Relaxed surfaces of Cu4O3 (I41/amd)

Miller indices refer to the conventional cell with roughly a = 5.8 Å, c = 9.9 Å. A slab's termination, or an adsorbate's site, needn't be the most stable one. Unless it was free, the lattice is the bulk crystal's, which may come from another functional.

A (112) slab with NH3 added as an adsorbate (Cu32H3NO24), relaxed in r2SCAN with the first 18 atoms held:
60
Lattice="6.416 0 0 0 8.1723 0 0 0 26.9354" pbc="T T F"
O 3.929 7.212 5.942
O 0.687 5.496 6.039
Cu 5.519 6.339 6.011
Cu 2.34 6.329 6.151
Cu 4.303 0.029 7.411
O 5.899 3.131 7.411
Cu 1.041 4.201 7.452
O 2.78 5.019 7.533
Cu 4.412 4.123 7.611
Cu 0.31 7.569 7.593
O 4.522 1.048 8.914
Cu 6.201 2.061 8.943
Cu 3.025 2.09 9.014
O 1.479 3.053 9.031
Cu 3.039 6.11 9.106
O 1.366 7.125 9.078
O 4.719 5.129 9.296
Cu 6.34 5.994 9.424
Cu 4.925 0.028 10.578
O 0.1 1.071 10.568
Cu 1.674 4.068 10.56
Cu 1.699 0.032 10.658
Cu 4.846 4.033 10.731
O 3.314 7.198 10.652
O 1.912 5.076 12.088
Cu 0.388 6.091 12.142
Cu 0.366 2.052 12.19
O 5.063 3.019 12.221
Cu 3.577 6.143 12.22
O 5.299 7.125 12.225
O 2.024 1.006 12.326
Cu 3.548 2.01 12.282
Cu 5.443 0.016 13.688
O 0.645 3.109 13.759
Cu 2.248 4.122 13.779
Cu 5.445 4.111 13.837
O 3.852 5.148 13.827
Cu 2.248 8.149 13.83
O 5.562 1.109 15.128
Cu 0.864 2.044 15.319
Cu 4.052 2.111 15.301
O 2.46 7.138 15.347
Cu 4.155 6.135 15.446
Cu 0.915 6.167 15.393
O 2.535 3.112 15.462
O 5.84 5.12 15.488
Cu 5.851 0.03 16.796
O 1.084 0.875 16.831
Cu 2.815 0.074 16.936
Cu 6.053 4.026 16.937
Cu 2.813 4.059 17.008
O 4.386 7.159 17.045
Cu 4.662 2.111 18.241
H 3.677 5.979 18.186
Cu 1.451 2.135 18.265
O 3.081 1.266 18.414
O 6.251 2.997 18.414
N 3.12 5.168 18.521
H 2.269 5.518 18.951
H 3.656 4.691 19.239

A (112) slab with NH3 added as an adsorbate (Cu32H3NO24), relaxed in r2SCAN with the first 18 atoms held:
60
Lattice="6.416 0 0 0 8.1723 0 0 0 26.9354" pbc="T T F"
O 3.929 7.212 5.942
O 0.687 5.496 6.039
Cu 5.519 6.339 6.011
Cu 2.34 6.329 6.151
Cu 4.303 0.029 7.411
O 5.899 3.131 7.411
Cu 1.041 4.201 7.452
O 2.78 5.019 7.533
Cu 4.412 4.123 7.611
Cu 0.31 7.569 7.593
O 4.522 1.048 8.914
Cu 6.201 2.061 8.943
Cu 3.025 2.09 9.014
O 1.479 3.053 9.031
Cu 3.039 6.11 9.106
O 1.366 7.125 9.078
O 4.719 5.129 9.296
Cu 6.34 5.994 9.424
Cu 1.707 0.033 10.649
Cu 4.929 0.028 10.58
O 0.105 1.07 10.567
Cu 1.669 4.067 10.561
Cu 4.869 4.032 10.73
O 3.321 7.193 10.651
O 1.908 5.066 12.094
Cu 0.387 2.039 12.198
O 5.099 3.011 12.218
Cu 0.394 6.097 12.154
Cu 3.588 6.125 12.208
O 5.305 7.135 12.232
O 2.051 1.017 12.296
Cu 3.578 2.013 12.262
Cu 5.489 8.166 13.722
Cu 2.306 0.002 13.8
O 0.664 3.058 13.795
Cu 2.264 4.088 13.773
Cu 5.475 4.067 13.849
O 3.875 5.098 13.789
O 5.634 1.063 15.195
Cu 4.085 2.002 15.243
Cu 0.969 6.213 15.268
Cu 4.213 6.158 15.339
O 2.537 7.149 15.297
Cu 0.944 1.966 15.356
O 2.597 3.032 15.409
O 5.897 5.167 15.421
Cu 6.063 8.092 16.761
O 1.211 0.872 16.891
O 4.526 7.122 16.945
Cu 2.827 8.065 17.031
Cu 2.799 3.347 17.196
Cu 5.971 5.098 17.273
N 3.027 0.384 18.956
O 2.84 3.342 19.023
Cu 1.221 4.162 18.999
H 2.972 1.404 19.08
Cu 4.447 4.163 19.059
O 6.046 4.993 19.085
H 3.901 0.033 19.331
H 2.268 8.142 19.485

A (112) slab with NH3 added as an adsorbate (Cu32H3NO24), relaxed in r2SCAN with the first 18 atoms held:
60
Lattice="6.416 0 0 0 8.1723 0 0 0 26.9354" pbc="T T F"
O 3.929 7.212 5.942
O 0.687 5.496 6.039
Cu 5.519 6.339 6.011
Cu 2.34 6.329 6.151
Cu 4.303 0.029 7.411
O 5.899 3.131 7.411
Cu 1.041 4.201 7.452
O 2.78 5.019 7.533
Cu 4.412 4.123 7.611
Cu 0.31 7.569 7.593
O 4.522 1.048 8.914
Cu 6.201 2.061 8.943
Cu 3.025 2.09 9.014
O 1.479 3.053 9.031
Cu 3.039 6.11 9.106
O 1.366 7.125 9.078
O 4.719 5.129 9.296
Cu 6.34 5.994 9.424
Cu 4.93 0.021 10.571
O 0.105 1.068 10.568
Cu 1.689 4.062 10.559
Cu 1.703 0.026 10.661
Cu 4.847 4.026 10.727
O 3.318 7.192 10.655
O 1.936 5.066 12.088
Cu 0.407 6.069 12.126
Cu 0.373 2.042 12.195
O 5.071 3.014 12.218
Cu 3.593 6.134 12.225
O 5.318 7.097 12.199
O 2.031 0.989 12.331
Cu 3.558 1.996 12.286
Cu 5.543 8.116 13.682
O 0.646 3.095 13.764
Cu 2.265 4.102 13.757
Cu 5.458 4.107 13.841
O 3.865 5.148 13.844
Cu 2.292 8.158 13.856
Cu 4.033 1.892 14.999
O 5.661 1.04 15.118
Cu 0.916 2.029 15.335
O 2.593 3.032 15.349
Cu 0.948 6.2 15.389
O 2.497 7.157 15.387
O 5.885 5.138 15.481
Cu 4.188 6.139 15.475
Cu 3.714 3.566 16.741
Cu 5.95 0.059 16.83
O 1.169 0.978 16.947
Cu 2.898 0.092 16.977
Cu 6.051 4.113 16.982
O 4.478 7.196 17.019
Cu 4.802 2.167 18.328
O 3.266 1.254 18.446
Cu 1.633 2.245 18.353
O 6.331 3.114 18.453
H 2.806 4.275 19.492
N 2.182 3.546 19.824
H 1.318 3.974 20.143
H 2.645 3.063 20.586

A (112) slab with NH3 added as an adsorbate (Cu32H3NO24), relaxed in r2SCAN with the first 18 atoms held:
60
Lattice="6.416 0 0 0 8.1723 0 0 0 26.9354" pbc="T T F"
O 3.929 7.212 5.942
O 0.687 5.496 6.039
Cu 5.519 6.339 6.011
Cu 2.34 6.329 6.151
Cu 4.303 0.029 7.411
O 5.899 3.131 7.411
Cu 1.041 4.201 7.452
O 2.78 5.019 7.533
Cu 4.412 4.123 7.611
Cu 0.31 7.569 7.593
O 4.522 1.048 8.914
Cu 6.201 2.061 8.943
Cu 3.025 2.09 9.014
O 1.479 3.053 9.031
Cu 3.039 6.11 9.106
O 1.366 7.125 9.078
O 4.719 5.129 9.296
Cu 6.34 5.994 9.424
Cu 4.933 0.025 10.573
O 0.109 1.069 10.565
Cu 1.686 4.065 10.561
O 3.323 7.194 10.65
Cu 1.708 0.03 10.656
Cu 4.858 4.027 10.727
O 1.934 5.07 12.092
Cu 0.41 6.087 12.142
Cu 0.388 2.046 12.188
O 5.089 3.014 12.218
Cu 3.597 6.137 12.216
O 5.318 7.118 12.212
O 2.046 1.001 12.322
Cu 3.572 2.005 12.279
Cu 5.481 0 13.681
O 0.676 3.097 13.758
Cu 2.281 4.11 13.775
Cu 5.479 4.103 13.832
O 3.886 5.14 13.819
Cu 2.282 8.144 13.826
O 5.614 1.084 15.126
Cu 0.909 2.027 15.315
Cu 4.099 2.083 15.275
O 2.507 7.133 15.343
O 2.586 3.09 15.447
Cu 4.201 6.132 15.434
Cu 0.961 6.162 15.379
O 5.885 5.117 15.475
Cu 5.914 0.016 16.809
O 1.141 0.867 16.834
Cu 2.873 0.068 16.932
Cu 6.114 4.021 16.922
Cu 2.9 4.027 16.995
O 4.44 7.154 17.033
Cu 4.735 2.104 18.238
H 3.768 5.961 18.173
Cu 1.52 2.128 18.263
O 3.152 1.262 18.406
O 6.321 2.996 18.401
N 3.242 5.13 18.514
H 2.401 5.451 18.983
H 3.817 4.655 19.205
